Relaxed structures from a DFT study of these cases:
- a Ga vacancy near the interface of amorphous Al2O3 on amorphous InGaZnO4
- a Ga vacancy with added H near the interface of amorphous Al2O3 on amorphous InGaZnO4

They can include metastable forms and reference structures, such as a clean host or a free molecule. Learned potentials proposed many of the starting structures, and made any amorphous part.

A periodic cell (Al52Ga19In20O158Zn20, charge +2, net moment 1 μB), relaxed in r2SCAN:
269
Lattice="11 0 0 0 11 0 0 0 25.6374" pbc="T T T"
O 7.583 9.494 0.227
Ga 8.291 3.74 0.318
O 0.278 9.924 0.255
In 2.575 3.941 0.495
O 5.706 7.181 0.646
Zn 6.943 0.258 0.697
Zn 3.561 0.513 0.672
Ga 5.695 5.3 1.085
O 8.971 5.301 1.118
In 10.939 6.146 1.135
In 3.579 7.51 1.089
O 1.389 7.718 1.128
In 9.411 9.092 1.061
O 5.866 3.229 1.185
O 3.84 5.38 1.321
O 3.112 2.182 1.641
O 9.064 2.637 1.623
Zn 10.959 2.894 1.636
O 3.333 9.818 1.633
O 0.417 0.98 1.761
Zn 1.459 9.626 1.857
O 0.917 4.469 2.147
O 5.806 0.275 2.359
O 9.608 7.524 2.526
O 8.788 10.595 2.493
Ga 5.741 2.103 2.57
O 6.393 5.543 2.886
Zn 8.446 5.778 2.977
Ga 10.363 0.312 3.095
O 4.311 7.692 3.088
Ga 2.804 1.986 3.422
Zn 8.776 2.863 3.5
O 0.372 9.72 3.497
In 4.257 9.876 3.531
O 1.042 6.728 3.678
O 7.094 2.083 3.851
O 4.554 2.682 3.903
Ga 1.327 4.889 3.915
Zn 4.985 4.684 3.976
Ga 10.701 7.965 3.952
In 7.375 10.91 4.15
O 2.879 0.366 4.247
Zn 2.866 7.115 4.242
O 1.607 3.007 4.333
O 9.311 4.494 4.318
In 6.03 7.321 4.301
O 10.066 1.447 4.518
O 3.191 5.183 4.534
O 6.029 9.379 4.479
Zn 1.552 10.116 5.048
O 7.898 6.858 5.062
O 2.955 8.819 5.106
Ga 5.693 2.389 5.48
Zn 10.952 3.032 5.549
O 6.15 4.198 5.595
O 8.702 10.078 5.588
O 10.591 8.105 5.742
O 0.785 4.897 5.821
O 6.538 0.864 5.956
In 8.252 4.968 6.041
O 5.035 6.825 6.132
In 2.678 3.93 6.227
In 9.789 0.547 6.535
O 4.092 2.312 6.58
In 8.645 8.206 6.624
Zn 0.308 6.538 6.683
O 0.837 10.678 6.782
Zn 2.652 0.881 6.96
O 9.591 2.691 7.014
In 3.763 8.203 6.96
O 1.37 2.466 7.074
Zn 5.587 5.373 7.297
O 4.14 10.322 7.251
O 9.445 6.25 7.41
O 1.743 7.634 7.525
In 6.399 10.722 7.629
O 3.822 4.525 7.91
O 7.307 4.575 7.946
O 7.069 8.758 7.928
Ga 0.878 9.19 7.947
O 8.409 0.444 8.17
Ga 4.341 2.645 8.492
In 7.986 2.602 8.526
O 10.158 9.003 8.634
O 6.015 1.874 8.65
In 0.174 3.017 8.707
O 3.234 1.154 9.021
Zn 8.664 5.517 9.082
O 4.256 8.274 9.072
Ga 3.89 10.328 9.101
O 5.309 6.224 9.338
O 2.024 9.738 9.384
O 10.914 1.096 9.489
O 9.418 3.764 9.664
Ga 3.696 5.222 9.667
O 5.623 10.411 9.804
In 6.287 8.16 9.859
O 1.641 3.834 9.95
In 9.304 10.97 10.01
Zn 1.6 0.515 10.068
O 8.116 7.091 10.148
Ga 9.799 7.948 10.1
O 4.327 3.505 10.233
Zn 2.808 8.147 10.436
Zn 6.059 1.242 10.545
O 2.526 6.317 10.512
O 7.996 1.522 10.604
O 10.48 6.521 10.962
Ga 2.821 2.954 11.187
O 9.719 9.414 11.294
In 1.008 5.232 11.546
O 2.142 1.347 11.683
In 9.153 2.795 11.754
O 3.272 9.415 11.836
O 6.094 8.537 11.944
Zn 8.742 6.287 12.025
O 5.176 1.132 12.225
O 10.96 3.524 12.319
Zn 5.077 10.174 12.301
O 8.169 4.551 12.402
O 4.875 6.148 12.42
O 2.753 4.205 12.51
O 10.104 0.965 12.767
O 4.03 6.921 12.806
Ga 0.894 1.346 13.022
Ga 9.871 9.097 13.12
O 8.524 7.775 13.31
O 0.632 8.333 13.344
Ga 2.194 9.378 13.255
Ga 5.973 1.94 13.632
O 0.426 5.636 13.596
O 7.81 2.181 13.722
Ga 6.798 8.414 13.665
O 5.843 3.779 13.905
Zn 3.983 4.239 13.885
Al 7.734 4.058 14.035
O 1.553 10.892 14.008
Al 0.062 3.998 14.108
O 6.366 10.173 14.061
O 1.033 2.537 14.357
Al 0.637 7.023 14.57
O 9.605 9.964 14.693
In 9.332 1.071 14.81
O 9.433 3.758 14.87
O 3.17 9.135 14.887
O 7.509 5.595 14.992
O 5.779 7.628 15.206
O 4.176 5.761 15.319
O 5.365 1.431 15.358
O 2.08 6.8 15.497
Al 3.772 7.554 15.501
Al 6.248 10.909 15.648
O 3.191 3.471 15.71
O 10.307 7.255 15.666
Al 2.097 10.446 15.694
Al 5.89 5.74 15.786
O 0.745 4.307 16.028
Al 8.719 6.503 16.003
Al 1.423 2.527 16.09
Al 2.453 5.107 16.074
O 7.863 0.334 16.236
Al 9.928 8.986 16.175
O 2.361 1.055 16.306
Al 4.681 2.75 16.403
O 8.258 8.237 16.358
O 0.615 9.642 16.354
O 10.588 1.896 16.497
Al 9.788 3.56 16.694
O 5.807 4.118 16.689
O 5.562 9.737 16.766
Al 6.599 8.238 16.92
O 8.944 5.16 17.169
O 8.09 2.82 17.273
O 3.954 7.695 17.328
O 6.652 6.407 17.358
Al 7.298 4.357 17.616
O 2.825 10.162 17.593
Al 7.917 1.158 17.798
O 2.529 5.274 17.826
O 4.351 2.006 17.939
Al 4.286 9.334 17.905
O 1.599 2.638 18.028
Al 2.697 1.106 18.145
Al 1.071 9.607 18.068
Al 2.767 6.897 18.419
O 10.212 9.123 18.45
O 10.355 3.538 18.489
O 6.499 0.526 18.645
Al 10.925 1.805 18.617
Al 1.173 4.339 18.648
O 1.417 7.979 18.583
O 9.367 0.817 18.742
O 6.76 8.523 18.703
O 0.961 0.235 18.785
O 0.137 5.781 18.857
Al 7.223 6.803 19.149
Al 9.477 5.078 19.214
O 7.494 4.776 19.321
O 8.966 6.873 19.315
Al 10.718 7.462 19.262
Al 5.164 1.534 19.485
Al 9.503 10.297 19.629
O 4.58 9.351 19.666
Al 6.413 9.976 19.824
O 3.397 0.891 19.859
O 3.496 6.742 19.996
O 1.891 4.273 20.345
O 0.491 1.931 20.408
O 5.979 6.406 20.359
O 6.036 2.82 20.455
O 8.032 10.182 20.511
Al 1.008 0.215 20.701
Al 6.181 4.639 20.804
Al 4.883 7.767 20.804
O 2.103 9.781 20.831
O 5.605 0.369 20.891
O 9.796 4.737 20.934
O 0.141 7.498 20.986
O 10.493 10.354 21.04
Al 3.791 10.492 20.968
Al 2.97 5.478 21.106
Al 1.306 3.013 21.475
O 6.24 8.799 21.466
O 4.403 4.57 21.642
Al 6.633 1.678 21.834
Al 0.074 5.809 21.821
Al 1.689 8.199 21.782
O 3.632 8.283 22.027
O 1.839 6.301 22.178
Al 7.626 9.637 22.152
O 8.299 2.355 22.252
O 7.216 4.868 22.307
Al 8.905 4.213 22.397
O 1.015 0.497 22.508
O 2.704 2.472 22.491
O 0.433 3.979 22.634
O 3.888 10.961 22.765
Al 4.161 3.369 22.925
Al 10.633 10.259 22.857
O 7.017 0.119 23.018
O 9.095 9.093 22.985
O 5.63 2.405 23.133
O 9.798 5.959 23.085
Al 2.478 0.871 23.31
O 0.795 8.886 23.275
O 5.046 6.463 23.558
Al 6.594 5.77 23.715
Al 4.16 7.929 23.655
Al 9.288 7.477 23.766
Al 5.373 10.849 23.752
Al 8.725 1.733 23.877
O 10.025 0.543 24.179
O 9.328 3.554 24.218
O 7.593 7.18 24.2
Al 0.113 3.935 24.336
O 5.378 9.142 24.258
O 4.066 3.475 24.69
O 2.843 8.065 24.781
O 2.152 0.53 24.965
Al 5.726 2.657 25.029
Al 1.056 8.412 25.017
O 6.691 4.612 25.098
O 5.211 0.822 25.241
O 7.516 1.963 25.182
O 1.009 5.158 25.201
O 10.277 7.677 25.227
Al 6.57 8.233 25.213
O 0.6 2.581 25.356
Al 0.453 0.748 25.516

A periodic cell (Al52Ga19In20O158Zn20, charge +2, net moment 1 μB), relaxed in r2SCAN:
269
Lattice="11 0 0 0 11 0 0 0 25.6374" pbc="T T T"
O 7.583 9.492 0.222
Ga 8.299 3.741 0.309
O 0.275 9.918 0.251
In 2.579 3.942 0.511
O 5.695 7.189 0.64
Zn 6.945 0.256 0.692
Zn 3.551 0.524 0.678
Ga 5.699 5.306 1.076
O 8.979 5.315 1.079
In 3.578 7.512 1.099
O 1.389 7.715 1.139
In 9.409 9.081 1.062
O 5.866 3.23 1.182
In 10.953 6.137 1.156
O 3.846 5.379 1.339
O 9.078 2.651 1.616
Zn 10.98 2.893 1.637
O 3.334 9.823 1.642
O 3.093 2.183 1.653
O 0.414 0.972 1.75
Zn 1.456 9.628 1.853
O 0.935 4.466 2.179
O 5.828 0.282 2.366
O 9.614 7.525 2.538
O 8.788 10.589 2.486
Ga 5.786 2.112 2.574
O 6.401 5.565 2.868
Zn 8.439 5.788 2.928
Ga 10.364 0.304 3.083
O 4.303 7.687 3.105
Ga 2.837 2.006 3.446
Zn 8.834 2.869 3.509
O 0.374 9.714 3.5
In 4.258 9.874 3.54
O 1.027 6.714 3.717
O 7.14 2.094 3.85
O 4.587 2.691 3.893
Zn 4.976 4.698 3.948
Ga 1.321 4.874 3.969
Ga 10.691 7.966 3.981
In 7.368 10.907 4.141
O 9.36 4.545 4.243
O 2.91 0.38 4.264
Zn 2.848 7.125 4.254
In 6.028 7.317 4.323
O 1.639 3.009 4.372
O 10.093 1.449 4.501
O 6.023 9.378 4.485
O 3.203 5.199 4.587
Zn 1.57 10.138 5.028
O 7.9 6.884 5.085
O 2.956 8.822 5.133
Ga 5.74 2.423 5.473
O 6.176 4.238 5.527
Zn 0.105 2.943 5.638
O 8.688 10.043 5.564
O 10.603 8.125 5.778
O 0.828 4.896 5.895
O 6.554 0.877 5.954
In 8.338 4.974 5.976
O 5.06 6.839 6.178
In 2.769 4.04 6.356
In 9.772 0.522 6.485
O 4.139 2.366 6.585
Zn 0.3 6.542 6.725
In 8.64 8.205 6.665
O 0.832 10.734 6.737
Zn 2.716 0.899 6.965
O 9.706 2.63 7.026
In 3.756 8.2 6.993
O 1.492 2.531 7.172
Zn 5.74 5.378 7.257
O 4.169 10.334 7.265
O 9.427 6.265 7.417
O 1.723 7.656 7.558
In 6.373 10.733 7.641
O 7.426 4.42 7.803
Ga 0.84 9.235 7.876
O 7.081 8.77 8.007
O 8.423 0.404 8.134
O 4.048 4.523 8.062
In 8.058 2.526 8.518
Ga 4.392 2.586 8.508
O 6.061 1.812 8.652
In 0.192 3.045 8.749
O 10.157 9.044 8.657
O 3.258 1.142 9.022
Zn 8.534 5.494 9.051
O 4.112 8.289 9.113
Ga 3.845 10.246 9.125
O 1.935 9.811 9.324
O 5.994 6.074 9.388
O 10.88 1.158 9.58
O 9.412 3.768 9.68
Ga 4.525 5.132 9.813
In 6.178 8.119 9.83
O 5.573 10.368 9.879
O 1.637 3.955 9.982
In 9.33 10.88 9.959
Zn 1.598 0.563 10.052
Ga 10.15 7.935 10.174
O 4.46 3.346 10.345
O 8.609 6.946 10.333
Zn 2.445 8.053 10.271
Zn 6.07 1.217 10.565
O 8.017 1.445 10.587
O 0.711 7.073 10.562
O 3.315 6.219 10.862
Ga 2.808 3.03 11.167
O 9.819 9.4 11.334
In 0.986 5.246 11.573
O 2.135 1.414 11.662
In 9.133 2.755 11.734
O 3.194 9.252 11.765
O 6.094 8.45 11.942
Zn 8.313 6.323 12.142
O 4.114 6.574 12.079
Zn 4.995 10.087 12.126
O 5.157 1.039 12.226
O 5.081 5.775 12.227
O 10.891 3.589 12.304
O 8.092 4.511 12.405
O 2.671 4.219 12.553
O 10.105 0.981 12.789
Ga 0.904 1.331 13.011
Ga 9.847 9.119 13.157
Ga 2.175 9.336 13.219
O 8.471 7.802 13.368
O 0.588 8.346 13.4
Ga 5.945 1.843 13.632
O 0.308 5.682 13.568
O 7.783 2.137 13.711
Ga 6.737 8.45 13.698
Zn 3.998 4.269 13.847
O 5.811 3.692 13.925
Al 7.685 4 14.047
O 1.583 10.882 13.964
Al 0.013 4.011 14.102
O 6.361 10.194 14.075
O 0.981 2.539 14.336
Al 0.592 7.031 14.596
O 9.583 9.971 14.733
In 9.32 1.073 14.815
O 9.389 3.735 14.871
O 3.157 9.12 14.864
O 7.476 5.581 14.973
O 5.749 7.635 15.219
O 4.16 5.772 15.258
O 5.341 1.407 15.377
O 2.058 6.784 15.474
Al 3.747 7.555 15.498
O 3.168 3.472 15.694
O 10.283 7.253 15.711
Al 2.091 10.442 15.661
Al 6.24 10.902 15.67
Al 5.864 5.75 15.776
O 0.72 4.321 15.981
Al 8.684 6.505 15.997
Al 1.399 2.533 16.065
Al 2.431 5.098 16.051
Al 9.908 8.99 16.222
O 7.851 0.339 16.253
O 2.329 1.054 16.286
O 0.617 9.637 16.335
Al 4.661 2.752 16.384
O 8.227 8.237 16.36
O 10.568 1.904 16.503
Al 9.747 3.555 16.696
O 5.775 4.131 16.682
O 5.546 9.73 16.781
Al 6.578 8.235 16.933
O 8.915 5.16 17.16
O 8.056 2.827 17.282
O 3.924 7.691 17.323
O 6.63 6.403 17.355
Al 7.264 4.37 17.616
O 2.818 10.172 17.582
Al 7.895 1.165 17.807
O 2.505 5.275 17.805
O 4.332 2.015 17.928
Al 4.265 9.329 17.908
O 1.581 2.645 18.009
Al 1.069 9.616 18.046
Al 2.683 1.112 18.125
Al 2.74 6.892 18.415
O 10.185 9.13 18.408
O 10.337 3.543 18.482
O 6.478 0.527 18.647
Al 10.911 1.808 18.603
Al 1.16 4.338 18.646
O 1.397 7.988 18.574
O 9.351 0.826 18.745
O 6.743 8.516 18.713
O 0.944 0.236 18.773
O 0.125 5.782 18.851
Al 9.463 5.08 19.209
Al 7.209 6.8 19.156
O 7.476 4.785 19.321
O 8.954 6.876 19.309
Al 10.705 7.464 19.25
Al 5.144 1.539 19.477
Al 9.489 10.299 19.617
O 4.563 9.35 19.666
O 3.379 0.896 19.847
Al 6.397 9.976 19.825
O 3.477 6.74 19.988
O 1.883 4.271 20.338
O 0.483 1.933 20.397
O 5.961 6.406 20.364
O 6.02 2.822 20.451
O 8.021 10.181 20.505
Al 0.999 0.216 20.689
Al 6.164 4.639 20.808
Al 4.866 7.769 20.803
O 2.096 9.783 20.827
O 5.585 0.373 20.887
O 9.784 4.738 20.928
O 0.131 7.502 20.974
O 10.486 10.346 21.024
Al 3.779 10.502 20.962
Al 2.958 5.478 21.104
Al 1.297 3.011 21.471
O 6.225 8.802 21.464
O 4.388 4.571 21.645
Al 6.619 1.679 21.831
Al 0.06 5.812 21.814
Al 1.679 8.2 21.777
O 3.617 8.271 22.029
Al 7.616 9.636 22.148
O 8.286 2.354 22.246
O 1.824 6.3 22.172
O 7.207 4.868 22.305
Al 8.896 4.212 22.393
O 1.003 0.497 22.498
O 2.694 2.471 22.491
O 0.426 3.981 22.63
Al 10.625 10.255 22.847
O 3.876 10.961 22.761
Al 4.149 3.371 22.93
O 7.004 0.118 23.011
O 9.088 9.091 22.978
O 5.619 2.405 23.132
O 9.788 5.961 23.079
Al 2.465 0.868 23.306
O 0.788 8.885 23.271
O 5.039 6.461 23.561
Al 6.589 5.772 23.713
Al 4.15 7.925 23.658
Al 9.283 7.477 23.768
Al 5.361 10.85 23.75
Al 8.721 1.732 23.87
O 10.018 0.538 24.17
O 9.325 3.552 24.207
O 7.585 7.183 24.195
Al 0.113 3.933 24.335
O 5.367 9.142 24.254
O 4.061 3.477 24.695
O 2.836 8.061 24.787
O 2.147 0.526 24.962
Al 5.722 2.656 25.03
Al 1.05 8.407 25.017
O 6.69 4.614 25.095
O 5.205 0.821 25.243
O 7.514 1.962 25.178
O 1.01 5.149 25.213
O 10.277 7.671 25.227
Al 6.563 8.237 25.207
O 0.593 2.575 25.35
Al 0.446 0.743 25.51

A periodic cell (Al52Ga19In20O158Zn20, charge +1), relaxed in r2SCAN:
269
Lattice="11 0 0 0 11 0 0 0 25.6374" pbc="T T T"
O 7.591 9.483 0.217
O 0.292 9.913 0.25
Ga 8.304 3.737 0.313
In 2.583 3.934 0.498
O 5.71 7.176 0.647
Zn 6.949 0.249 0.684
Zn 3.568 0.513 0.675
Ga 5.701 5.291 1.086
O 8.974 5.311 1.088
In 3.584 7.499 1.091
O 1.396 7.707 1.132
In 9.421 9.08 1.059
O 5.868 3.218 1.18
In 10.952 6.133 1.159
O 3.847 5.37 1.32
O 3.103 2.181 1.633
O 9.086 2.643 1.611
Zn 10.986 2.884 1.641
O 3.354 9.792 1.604
O 0.422 0.965 1.75
Zn 1.476 9.618 1.857
O 0.933 4.462 2.174
O 5.826 0.275 2.344
O 9.627 7.516 2.528
O 8.807 10.579 2.484
Ga 5.793 2.103 2.579
O 6.39 5.54 2.879
Zn 8.432 5.787 2.945
Ga 10.383 0.288 3.093
O 4.295 7.665 3.105
Ga 2.833 1.991 3.424
Zn 8.836 2.855 3.507
O 0.396 9.701 3.503
In 4.276 9.854 3.51
O 1.045 6.705 3.711
O 7.149 2.071 3.841
O 4.581 2.666 3.897
Zn 4.977 4.678 3.98
Ga 1.33 4.861 3.965
Ga 10.706 7.953 3.972
In 7.383 10.902 4.142
O 2.896 0.337 4.165
O 1.632 2.987 4.35
O 9.326 4.531 4.257
Zn 2.857 7.115 4.289
In 6.006 7.3 4.347
O 6.042 9.362 4.45
O 10.093 1.432 4.506
O 3.196 5.177 4.588
Zn 1.6 10.139 5.043
O 7.888 6.869 5.072
O 2.991 8.825 5.142
Ga 5.688 2.392 5.504
Zn 0.078 2.924 5.624
O 6.145 4.202 5.557
O 8.702 10.044 5.562
O 10.58 8.083 5.759
O 6.516 0.844 5.934
O 0.805 4.86 5.874
In 8.276 4.961 5.98
O 5.042 6.818 6.195
In 2.739 3.983 6.349
In 9.787 0.5 6.519
O 4.109 2.304 6.615
Zn 0.28 6.506 6.716
In 8.636 8.203 6.659
O 0.836 10.686 6.749
O 9.676 2.604 7.03
In 3.746 8.194 7.022
Zn 2.689 0.855 7.092
O 1.451 2.466 7.14
Zn 5.671 5.369 7.357
O 9.403 6.248 7.414
O 4.162 10.319 7.361
O 1.706 7.625 7.517
In 6.332 10.717 7.632
O 7.393 4.42 7.823
Ga 0.819 9.185 7.903
O 3.956 4.486 8.025
O 7.03 8.75 7.958
O 8.371 0.398 8.127
In 8.013 2.523 8.512
Ga 4.362 2.596 8.555
O 10.079 9.035 8.581
O 6.02 1.756 8.662
In 0.179 2.987 8.746
Zn 8.549 5.473 9.044
O 3.263 1.091 9.102
O 4.121 8.277 9.12
Ga 3.849 10.187 9.258
O 5.795 5.998 9.393
O 1.901 9.723 9.352
O 10.882 1.071 9.509
O 9.397 3.761 9.657
Ga 4.188 5.229 9.823
In 6.155 8.005 9.766
O 1.629 3.783 9.971
O 5.608 10.272 10.049
In 9.276 10.906 9.951
Zn 1.573 0.474 10.1
Ga 9.992 7.942 10.106
O 8.365 7.026 10.246
O 4.428 3.387 10.327
Zn 2.426 7.939 10.307
O 0.475 7.056 10.536
Zn 6.066 1.208 10.575
O 8.007 1.492 10.587
O 2.95 6.155 10.704
Ga 2.831 2.949 11.183
O 9.701 9.404 11.289
In 1.151 5.279 11.491
O 2.129 1.346 11.681
In 9.164 2.798 11.711
O 3.202 9.457 11.686
Zn 8.288 6.354 12.08
O 5.903 8.193 12.097
O 5.172 1.107 12.245
O 10.942 3.599 12.248
Zn 4.987 10.135 12.204
O 8.137 4.554 12.393
O 2.719 4.12 12.584
O 4.795 6.888 12.662
O 10.089 1.001 12.767
Ga 0.895 1.334 13.012
Ga 9.884 9.133 13.101
Ga 2.24 9.353 13.199
O 3.771 7.33 13.325
O 8.463 7.834 13.298
O 0.616 8.369 13.356
O 0.394 5.676 13.512
Ga 5.943 1.971 13.618
O 7.789 2.193 13.72
Zn 4.045 4.416 13.801
Ga 6.766 8.391 13.812
O 5.847 3.811 13.896
Al 0.047 4.026 14.024
Al 7.732 4.054 14.039
O 6.306 10.149 14.017
O 1.517 10.863 13.959
O 0.97 2.545 14.335
Al 0.633 7.027 14.528
O 9.562 9.979 14.67
In 9.332 1.102 14.797
O 9.433 3.786 14.841
O 3.134 9.193 14.909
O 7.501 5.607 14.993
O 5.35 1.44 15.339
Al 3.774 7.537 15.322
O 5.795 7.621 15.273
O 4.192 5.717 15.366
O 2.077 6.772 15.443
O 10.293 7.257 15.627
Al 2.044 10.452 15.649
Al 6.223 10.914 15.613
O 3.156 3.458 15.718
Al 5.89 5.729 15.831
O 0.72 4.318 16.022
Al 8.72 6.498 16.007
Al 1.428 2.544 16.055
Al 2.458 5.101 16.057
Al 9.91 8.988 16.126
O 7.841 0.339 16.202
O 2.325 1.048 16.28
O 8.247 8.236 16.35
Al 4.657 2.756 16.384
O 0.572 9.659 16.352
O 10.583 1.901 16.487
Al 9.829 3.585 16.664
O 5.819 4.097 16.706
O 5.575 9.752 16.769
Al 6.589 8.235 16.945
O 8.952 5.161 17.167
O 8.114 2.816 17.25
O 3.942 7.699 17.255
O 6.666 6.395 17.383
Al 7.316 4.335 17.623
O 2.799 10.179 17.603
Al 7.918 1.155 17.769
O 2.522 5.275 17.81
O 4.341 1.989 17.915
Al 4.253 9.328 17.852
O 1.593 2.632 18.017
Al 2.683 1.096 18.119
Al 1.053 9.607 18.059
Al 2.779 6.906 18.367
O 10.36 3.541 18.482
O 10.214 9.115 18.482
O 6.507 0.536 18.638
Al 10.921 1.806 18.599
Al 1.18 4.336 18.634
O 1.417 7.975 18.561
O 9.362 0.813 18.726
O 6.78 8.517 18.714
O 0.94 0.233 18.787
O 0.143 5.777 18.867
Al 9.49 5.069 19.217
Al 7.235 6.794 19.156
O 7.508 4.758 19.329
O 8.974 6.859 19.326
Al 10.726 7.461 19.263
Al 5.157 1.533 19.463
O 4.578 9.349 19.628
Al 9.502 10.303 19.63
O 3.385 0.897 19.847
Al 6.41 9.981 19.803
O 3.504 6.741 19.955
O 1.905 4.265 20.33
O 0.487 1.934 20.406
O 6.027 2.814 20.446
O 5.985 6.399 20.358
O 8.026 10.191 20.506
Al 1.005 0.218 20.695
Al 6.183 4.632 20.799
Al 4.88 7.77 20.768
O 2.102 9.779 20.828
O 5.593 0.366 20.872
O 9.807 4.722 20.937
Al 3.79 10.495 20.941
O 0.144 7.498 20.988
O 10.487 10.363 21.046
Al 2.979 5.482 21.073
Al 1.317 3.012 21.464
O 6.232 8.798 21.45
O 4.405 4.573 21.631
Al 6.626 1.669 21.823
Al 0.083 5.803 21.817
Al 1.693 8.196 21.774
O 3.636 8.26 22.012
Al 7.622 9.63 22.139
O 8.295 2.345 22.245
O 1.851 6.296 22.157
O 7.219 4.862 22.303
Al 8.905 4.205 22.392
O 1.019 0.493 22.506
O 2.714 2.464 22.481
O 0.46 3.983 22.634
O 3.889 10.948 22.75
Al 4.163 3.373 22.918
Al 10.636 10.254 22.854
O 7.006 0.109 23.004
O 9.091 9.085 22.977
O 5.633 2.407 23.123
O 9.805 5.955 23.081
Al 2.485 0.864 23.301
O 0.798 8.88 23.271
O 5.048 6.444 23.572
Al 4.16 7.909 23.644
Al 6.599 5.759 23.714
Al 5.368 10.832 23.743
Al 9.292 7.471 23.764
Al 8.731 1.728 23.87
O 10.027 0.533 24.174
O 9.337 3.546 24.202
O 7.596 7.171 24.195
O 5.377 9.126 24.249
Al 0.123 3.929 24.332
O 4.071 3.472 24.683
O 2.843 8.041 24.772
O 2.163 0.526 24.958
Al 5.729 2.649 25.023
Al 1.061 8.399 25.015
O 6.699 4.6 25.094
O 5.213 0.813 25.227
O 7.522 1.955 25.174
O 1.011 5.148 25.212
O 10.283 7.669 25.225
Al 6.571 8.223 25.208
O 0.604 2.571 25.349
Al 0.463 0.738 25.511
